Relaxed structures: amorphous Ba50Hf27Ta23 oxide

A learned potential made each cell by melting and quenching, and DFT then relaxed it at 0 K.

A cell of the glass, with its volume free (Ba19Hf11O61Ta8), relaxed in r2SCAN+rVV10:
99
Lattice="12.0898 0 0 0 12.0898 0 0 0 12.0898" pbc="T T T"
O 1.057 4.615 0.041
O 5.98 1.505 0.057
Ta 11.567 9.425 0.102
O 9.869 4.7 0.441
Ta 5.723 8.336 0.535
O 9.603 9.606 0.64
Ba 7.726 11.762 1.04
O 4.406 9.463 1.207
O 3.52 4.073 1.306
O 5.537 6.676 1.349
Ba 7.141 4.335 1.385
O 1.511 2.081 1.455
O 10.828 7.264 1.48
O 9.463 1.533 1.611
Ta 1.673 3.939 1.633
Hf 8.697 8.069 1.771
O 7.003 9.131 1.91
O 0.049 9.538 1.985
Ba 4.348 1.563 2.171
Ba 0.25 0.116 2.3
Hf 10.287 5.213 2.273
O 11.918 4.028 2.619
O 8.55 6.302 2.667
O 1.979 5.289 3.12
O 5.702 3.289 3.206
Ta 11.492 8.198 3.288
O 9.218 3.821 3.38
Ba 4.471 5.51 3.375
O 9.058 11.632 3.44
O 9.789 8.801 3.538
O 5.963 11.734 3.529
O 2.528 0.067 3.561
Hf 9.352 1.816 3.558
Ba 4.696 9.552 3.807
O 11.33 6.337 3.907
O 11.141 1.379 4.275
Hf 0.654 4.859 4.556
Hf 7.554 11.487 4.637
O 0.379 8.937 4.677
O 7.955 1.352 4.958
O 1.452 3.056 5.038
O 6.363 5.501 5.226
O 6.945 9.452 5.152
Ta 2.63 0.214 5.397
Ba 8.934 5.852 5.409
Ba 10.826 10.882 5.585
Ba 6.169 2.955 5.711
O 4.25 7.395 5.738
O 11.156 4.179 5.904
O 3.23 10.649 5.921
Hf 11.947 2.224 5.959
O 3.929 1.332 6.093
O 1.318 5.868 6.131
O 0.978 0.478 6.314
Ta 5.417 6.283 6.65
O 9.621 8.556 6.599
O 8.371 11 6.564
O 7.225 7.236 6.927
Ba 2.031 8.391 6.872
Ta 7.729 9.112 6.859
O 10.375 1.479 7.053
O 4.573 4.671 7.052
O 8.303 3.952 7.449
Hf 0.316 5.29 7.798
O 0.256 3.095 7.895
O 11.546 10.269 7.991
Ba 2.906 3.021 8.054
Hf 10.04 3.265 8.051
O 6.335 9.728 8.052
Ba 4.503 11.669 8.143
O 12.015 7.296 8.177
Hf 10.628 8.646 8.387
Ba 8.323 0.431 8.639
O 5.436 6.694 8.657
O 10.573 5.111 8.776
O 8.567 8.625 8.933
O 3.636 9.284 8.92
O 6.042 1.62 9
Ba 0.207 0.304 9.147
O 1.686 5.231 9.132
Ba 7.881 5.685 9.378
Hf 5.318 8.512 9.4
O 2.546 0.038 9.476
O 9.769 2.326 9.731
O 3.86 2.938 10.45
O 10.59 8.727 10.516
Ta 5.625 2.494 10.601
O 8.649 11.219 10.706
O 6.443 4.149 10.848
Hf 8.535 9.301 10.849
Ba 11.613 6.209 11.005
O 6.429 9.45 10.97
Ba 3.504 5.443 11.06
O 4.534 7.792 11.138
Ba 2.768 10.156 11.233
O 0.909 8.38 11.656
O 0.067 11.116 11.76
Ba 10.922 2.546 11.935
O 7.931 7.582 12.009

A cell of the glass, with its volume free (Ba19Hf10O64Ta10), relaxed in r2SCAN+rVV10:
103
Lattice="12.0756 0 0 0 12.0756 0 0 0 12.0756" pbc="T T T"
O 1.475 2.529 0.015
O 4.9 8.824 0.126
O 2.688 6.274 0.506
O 10.095 11.649 0.502
O 2.716 11.63 0.676
O 8.578 4.404 0.889
Ta 2.744 1.432 0.998
O 5.403 4.739 1.244
Ba 6.709 2.387 1.422
Ba 0.597 4.587 1.611
O 10.438 6.437 1.57
Ta 11.398 8.194 1.627
Ba 2.816 9.049 1.632
Ta 3.953 5.763 1.761
O 4.198 2.11 1.885
Ba 7.081 8.62 1.895
O 7.93 11.604 1.888
O 11.908 10.141 2.032
O 9.669 8.967 2.16
O 1.647 1.508 2.52
Ta 9.131 5.03 2.548
Hf 9.975 11.007 2.451
O 4.638 7.261 2.615
O 0.73 7.516 2.649
O 2.93 4.96 3.081
O 10.713 4.299 3.215
O 8.247 6.539 3.324
O 5.578 10.277 3.359
O 6.298 1.373 3.647
O 8.035 3.749 3.632
O 10.686 0.223 3.81
Hf 7.038 11.641 3.96
O 8.715 10.48 4.096
Ba 3.365 2.599 4.164
O 2.875 9.362 4.223
Ba 1.11 11.377 4.158
Ba 6.104 6.122 4.525
Ta 4.494 10.004 4.946
O 3.592 11.971 4.873
Ba 1.826 6.922 4.98
Hf 7.227 2.488 5.069
Ba 9.553 8.185 5.062
O 5.593 3.809 5.174
O 8.279 0.758 5.275
Ba 10.943 2.882 5.325
O 1.297 3.799 5.446
O 5.257 8.365 5.492
O 11.326 10.111 5.465
O 5.924 11.319 5.724
Hf 9.928 11.465 5.654
O 11.563 6.894 5.845
O 5.835 1.826 6.614
O 8.326 3.304 6.596
Hf 4.206 0.416 6.712
O 8.88 10.243 6.845
O 3.745 4.983 6.901
O 3.948 10.31 6.994
O 10.821 0.608 7.071
O 3.452 2.398 7.14
Ta 5.189 3.731 7.11
O 2.03 12.012 7.163
Hf 1.936 3.916 7.267
O 6.409 5.284 7.343
O 9.272 6.782 7.388
O 1.912 8.485 7.422
O 10.504 4.468 7.527
Ta 11.31 6.171 7.531
Hf 8.427 4.977 7.678
O 1.09 5.673 7.764
Ba 4.525 7.502 7.774
O 0.526 2.682 8.008
Ta 2.253 10.144 8.106
Ba 6.95 11.07 8.075
Hf 0.423 0.665 8.247
O 4.571 0.345 8.741
Ba 10.335 9.44 8.671
O 0.484 10.731 8.85
O 5.331 3.238 8.956
Ba 9.15 1.854 9.094
O 11.349 7.155 9.135
O 6.117 9.018 9.205
Hf 3.701 2.034 9.528
O 2.475 3.742 9.476
O 8.425 4.414 9.516
O 1.92 1.07 9.709
O 2.988 9.726 9.736
O 11.453 1.376 9.98
O 9.077 11.321 10.007
Ba 1.671 6.693 10.214
O 4.878 6.728 10.216
Hf 0.735 2.937 10.263
Ta 5.965 8.116 10.841
O 12.044 4.612 10.943
Ba 6.251 4.661 10.892
Ba 9.862 6.022 11.122
Ba 4.733 11.261 11.103
O 7.411 0.981 11.333
O 4.124 1.723 11.395
O 7.391 7.12 11.497
Ba 0.325 11.289 11.519
O 7.205 10.022 11.645
Ta 8.345 11.511 11.744
O 11.936 8.299 11.928

A cell of the glass, with its volume free (Ba19Hf10O59Ta8), relaxed in r2SCAN+rVV10:
96
Lattice="11.8985 0 0 0 11.8985 0 0 0 11.8985" pbc="T T T"
Ta 1.905 5.408 0.111
O 7.932 5.425 0.172
O 5.397 4.364 0.256
Ba 4.353 1.91 0.435
O 3.175 6.648 0.592
Ba 3.109 9.462 0.572
Ba 0.557 0.778 0.715
Ba 7.874 8.043 0.735
Ba 8.347 1.127 0.848
O 10.558 7.376 0.779
O 9.514 10.07 0.886
Ta 11.275 9.273 1.177
Ta 6.653 4.853 1.495
O 0.758 5.024 1.555
O 0.949 8.135 1.805
O 6.182 1.116 1.989
O 10.524 2.323 2.33
O 7.852 3.57 2.316
O 6.452 6.538 2.335
O 11.895 10.667 2.334
O 2.277 1.578 2.455
Hf 11.579 6.613 2.546
O 5.351 3.962 2.854
O 3.04 10.716 2.894
O 10.224 5.169 3.205
Ba 3.98 6.227 3.237
O 10.609 8.16 3.374
Hf 6.26 2.312 3.541
Ta 9.512 3.346 3.55
Ta 2.821 0.383 3.83
Ba 1.03 3.452 3.909
O 8.305 1.788 3.953
O 1.137 6.346 4.019
Ba 10.413 11.819 3.972
O 4.436 1.297 4.207
Ba 8.351 6.925 4.214
Ba 1.255 9.145 4.264
O 1.003 0.876 4.734
O 10.64 2.893 4.999
O 8.471 4.433 5.268
O 6.295 2.953 5.486
O 3.541 5.129 5.519
O 8.517 11.163 5.548
O 3.431 7.718 5.644
O 2.702 11.297 5.629
Hf 1.784 6.241 5.972
O 6.465 6.351 6.135
O 11.578 10.38 6.202
O 0.98 4.523 6.436
Ba 8.836 1.752 6.49
O 9.294 7.358 6.478
Ba 4.249 2.219 6.635
O 0.316 7.538 6.566
O 6.653 9.052 6.567
Hf 1.02 0.041 6.68
Hf 6.946 4.413 6.662
Ba 10.48 5.031 6.775
Hf 4.506 6.352 6.922
Ba 4.177 9.873 7.017
Ta 7.546 10.697 7.011
O 6.013 11.865 7.013
Hf 10.662 8.718 7.057
O 1.954 1.519 7.705
O 5.106 4.59 7.713
O 11.151 0.835 7.751
Hf 7.594 7.538 7.751
O 2.709 6.39 7.896
O 8.799 9.404 7.854
O 6.993 2.66 8.085
O 8.071 5.529 8.127
O 1.824 10.839 8.292
O 8.266 0.077 8.393
O 5.497 7.522 8.429
Ba 2.044 4.073 8.787
O 10.907 8.299 8.946
Hf 6.48 0.92 9.052
O 10.85 3.605 9.086
O 4.394 1.098 9.152
Ta 11.231 1.809 9.347
Ba 1.513 8.249 9.326
O 6.351 10.58 9.415
Hf 2.561 0.392 9.459
O 3.87 9.276 9.736
O 7.58 7.978 9.826
Ba 6.503 4.436 9.98
Ta 5.703 8.912 9.956
O 1.03 1.694 10.122
Ba 9.606 10.344 10.083
O 0.904 5.948 10.516
Ba 10.148 6.038 10.494
O 10.246 1.038 10.698
O 6.765 1.665 10.821
O 2.658 3.851 11.396
O 2.698 11.826 11.36
O 0.148 9.837 11.489
O 5.648 8.854 11.798

A cell of the glass, with its volume free (Ba19Hf10O59Ta8), relaxed in r2SCAN+rVV10:
96
Lattice="11.7054 0 0 0 11.7054 0 0 0 11.7054" pbc="T T T"
Ba 3.294 10.813 0.034
O 6.895 8.181 0.137
O 5.967 3.018 0.547
O 1.618 4.884 0.65
O 11.271 11.182 0.669
Ta 9.38 0.047 0.781
O 7.302 5.748 0.819
O 7.379 0.36 0.928
O 3.877 8.054 0.893
O 8.821 9.854 1.136
Hf 5.659 7.008 1.183
O 11.359 3.287 1.426
O 8.699 3.761 1.502
O 5.426 10.312 1.466
O 2.465 2.253 1.581
Ba 9.209 7.352 1.571
Ta 6.834 4.122 1.722
Ba 1.549 7.311 2.089
Ba 5.244 1.042 2.185
Ta 1.328 3.62 2.221
O 5.338 5.257 2.418
O 2.543 10.086 2.468
O 9.57 0.459 2.65
O 6.059 8.064 2.88
Hf 4.334 9.242 2.871
O 6.835 2.93 3.318
O 2.077 5.085 3.294
O 11.254 8.46 3.259
Ba 0.12 10.874 3.272
Ba 7.722 10.277 3.458
Ba 9.696 2.841 3.781
O 3.626 7.482 3.843
O 0.696 2.832 3.863
O 10.541 5.784 3.935
O 4.101 3.282 4.11
O 8.689 7.994 4.129
Hf 3.923 5.409 4.165
O 4.891 10.743 4.193
Ta 10.44 7.468 4.683
Ba 2.511 1.282 4.877
Hf 5.896 3.119 5.096
O 5.646 5.075 5.337
Ba 0.752 4.715 5.739
O 11.67 0.598 5.911
O 3.08 5.608 5.944
O 0.331 7.214 5.883
Ba 6.994 7.243 5.871
O 7.312 11.137 5.909
O 7.689 3.154 6.021
O 10.694 9.6 6.046
O 2.055 10.58 6.038
O 5.024 1.513 6.076
Hf 5.432 11.158 6.066
O 9.54 7.128 6.51
Ba 2.83 8.132 6.452
Ta 0.345 10.682 6.818
O 5.29 9.277 6.851
O 10.161 4.061 6.99
O 2.468 2.281 7.301
Ta 8.501 3.704 7.686
Ta 11.037 7.599 7.669
O 7.287 5.21 7.838
Ba 4.611 5.109 7.932
O 0.753 8.894 7.942
Ba 8.762 10.744 8.046
O 4.497 11.431 7.974
Ba 11.493 2.172 8.109
O 8.733 1.88 8.2
Ta 3.772 1.466 8.36
O 11.606 11.386 8.549
O 11.661 6.142 8.642
O 4.996 2.721 8.946
O 4.685 7.485 8.884
Hf 5.091 9.534 8.908
O 9.908 8.389 8.958
O 6.981 9.261 9.399
O 2.567 5.582 9.717
O 2.842 1.249 9.945
O 8.727 4.008 9.859
Ba 7.844 6.715 9.855
O 3.275 9.273 9.912
Ba 7.218 1.696 10.294
O 11.665 3.664 10.339
Ba 11.643 9.511 10.415
Hf 3.404 7.3 10.55
O 5.474 11.03 10.475
Hf 0.665 5.609 10.559
O 8.666 11.105 10.626
O 4.833 6.027 11.239
O 1.364 7.468 11.157
Ba 3.705 3.751 11.255
Ba 0.681 1.475 11.41
O 9.763 1.731 11.509
Hf 9.921 3.84 11.485
O 10.512 5.82 11.516
Hf 7.008 10.156 11.504

A cell of the glass, with its volume free (Ba19Hf10O64Ta10), relaxed in r2SCAN+rVV10:
103
Lattice="12.1166 0 0 0 12.1166 0 0 0 12.1166" pbc="T T T"
O 4.132 9.705 0.127
Ta 7.986 9.763 0.082
O 10.953 5.752 0.645
Ta 5.355 8.266 0.583
O 0.309 3.239 0.657
O 1.626 8.55 0.701
O 1.839 11.07 0.667
O 9.402 8.805 0.949
Ba 5.437 0.102 0.982
Ba 4.009 4.403 1.03
O 6.448 2.619 1.052
O 1.784 5.975 1.069
Ta 9.759 0.569 1.237
Ba 8.386 6.193 1.192
O 8.362 11.37 1.308
Ba 1.401 1.173 1.544
O 5.842 6.579 1.502
O 6.551 9.625 1.497
Ta 2.779 9.815 1.783
O 9.404 2.224 1.886
O 4.29 8.353 2.293
Ba 0.028 7.371 2.589
O 10.787 11.906 2.648
O 3.777 11.161 2.74
Ba 10.888 3.933 2.795
O 3.188 2.472 3.191
O 1.756 9.306 3.256
O 4.056 5.416 3.429
O 9.645 6.134 3.357
Ta 5.351 6.755 3.451
Ba 9.059 9.799 3.493
O 7.109 7.923 3.753
O 6.676 5.408 3.91
O 0.702 1.176 4.082
Ba 5.543 9.967 4.165
O 0.833 4.076 4.339
Ta 2.049 2.692 4.637
Hf 11.15 0.021 4.729
O 11.38 10.095 4.737
Hf 8.26 6.488 4.757
Ba 5.46 3.407 4.924
O 4.573 7.726 4.876
O 9.238 0.054 4.976
O 12.081 7.053 5.106
Ba 2.454 6.306 5.403
Ba 2.101 10.667 5.366
O 9.333 8.055 5.564
O 3.153 3.747 5.727
O 8.759 4.691 5.801
O 6.007 0.992 6.06
Hf 11.257 8.536 6.143
O 2.17 1.311 6.236
O 11.157 1.924 6.154
Ba 11.276 4.935 6.458
O 7.185 6.589 6.565
O 4.64 10.559 6.578
O 12.072 11.737 6.676
Ba 8.594 1.703 6.762
O 1.033 8.976 6.978
Ta 0.578 1.511 7.211
Ta 5.452 11.979 7.388
O 10.158 9.867 7.465
O 6.449 3.84 7.598
Ta 7.857 5.024 7.577
O 0.764 3.318 7.746
Ba 7.986 8.672 7.824
O 1.801 6.22 8.042
O 11.172 7.323 7.952
O 7.042 11.394 8.235
O 9.407 4.176 8.349
Hf 11.173 11.175 8.436
O 4.272 0.583 8.661
Hf 0.861 8.027 8.755
O 9.657 0.357 8.908
O 0.424 0.741 8.949
O 3.495 3.574 8.978
Hf 1.751 4.554 9.051
O 7.656 6.243 9.063
Ba 5.048 5.87 9.361
O 0.175 9.943 9.542
O 2.61 8.426 9.775
Hf 4.621 2.238 9.886
O 6.654 1.594 9.958
Hf 7.963 12.031 10.04
O 0 4.465 10.075
Ba 10.03 6.153 10.106
Ba 2.724 11.017 10.28
Ba 10.788 2.349 10.398
O 0.413 7.168 10.661
O 9.117 10.364 10.693
O 5.666 3.788 10.833
O 2.432 5.263 10.837
O 6.7 11.015 11.208
O 3.779 1.46 11.427
O 8.549 1.247 11.548
Ta 7.255 2.84 11.544
O 8.524 4.162 11.521
O 4.374 7.067 11.538
Hf 2.322 7.297 11.464
O 7.022 8.184 11.569
Hf 0.486 5.004 12.013
Ba 11.635 9.854 12
O 11.149 0.414 12.113

A cell of the glass, with its volume free (Ba19Hf11O61Ta8), relaxed in r2SCAN+rVV10:
99
Lattice="11.9085 0 0 0 11.9085 0 0 0 11.9085" pbc="T T T"
O 0.806 3.348 0.109
O 11.464 0.779 0.197
O 8.054 8.071 0.213
Ta 3.685 7.716 0.521
O 10.053 10.178 0.464
Ba 0.913 10.408 0.483
Ta 11.086 2.603 0.569
O 8.694 1.804 0.727
Ba 0.608 5.884 0.71
O 3.217 5.905 0.739
Ta 9.864 8.356 0.701
O 5.984 11.672 0.702
O 3.775 9.817 0.95
Ba 8.206 5.463 1.222
Ta 4.005 11.691 1.27
O 10.35 4.267 1.4
Hf 6.765 1.731 1.504
O 11.76 8.257 1.639
Ba 6.519 9.428 1.773
O 4.672 1.587 2.046
O 2.337 0.112 2.103
Ba 2.468 3.012 2.112
O 6.777 3.543 2.306
O 4.441 7.697 2.365
O 11.637 2.351 2.51
O 9.419 7.771 2.559
Ba 9.757 0.243 2.812
O 6.95 0.85 3.301
O 4.693 11.046 3.338
O 11.594 5.818 3.439
O 3.561 4.99 3.454
Hf 11.311 7.773 3.463
Hf 10.645 3.882 3.56
O 9.245 2.437 3.83
O 8.88 5.026 3.827
O 11.429 9.936 3.793
Hf 3.394 6.934 3.95
O 1.546 7.717 4.014
Hf 4.991 1.142 4.081
Ba 2.224 10.307 4.121
O 7.111 9.576 4.27
O 3.452 2.412 4.373
Hf 7.645 3.513 4.412
Ba 7.746 7.146 4.675
O 4.281 8.511 4.985
Hf 4.431 4.183 5.131
O 6.241 5.096 5.117
Hf 5.458 10.062 5.076
O 5.913 2.549 5.16
O 11.638 3.652 5.287
O 10.274 8.228 5.481
Ta 10.957 10.243 5.61
O 9.525 11.341 5.659
O 3.493 6.013 5.764
O 0.603 11.324 5.846
O 4.608 11.899 5.803
Ba 1.619 1.99 6.113
Ba 0.732 5.801 6.109
O 8.32 3.305 6.284
Ba 7.449 0.886 6.872
O 3.728 3.574 6.92
O 5.686 10.002 7.108
O 8.026 7.346 7.278
O 11.453 9.444 7.347
O 2.771 9.925 7.425
Ta 9.784 7.953 7.501
Ba 4.173 7.694 7.623
Ba 10.554 3.115 7.827
Ba 7.123 4.774 7.912
O 10.738 6.449 7.905
Ta 4.247 11.244 7.872
O 1.278 3.693 8.02
Hf 1.002 11.036 7.986
O 2.619 0.438 8.065
O 11.735 0.736 8.207
Ta 3.013 4.537 8.449
O 2.171 6.262 8.395
O 5.331 0.839 8.524
O 4.786 5.404 8.731
O 8.302 2.087 8.908
O 9.518 8.936 9.039
Ba 0.528 7.881 9.584
O 4.639 10.509 9.578
Ba 6.984 8.797 9.739
O 0.673 10.473 9.828
Ba 1.596 1.709 10.146
O 3.146 3.696 10.099
O 7.369 11.257 10.15
Ba 9.989 11.578 10.108
Hf 5.687 0.254 10.467
O 7.669 4.562 10.627
Hf 8.257 2.722 10.727
O 10.293 2.903 10.689
O 6.311 2.097 11.313
Ba 5.078 4.686 11.277
O 5.1 7.551 11.265
O 10.655 7.206 11.379
O 3.686 0.486 11.462
O 2.018 8.1 11.64
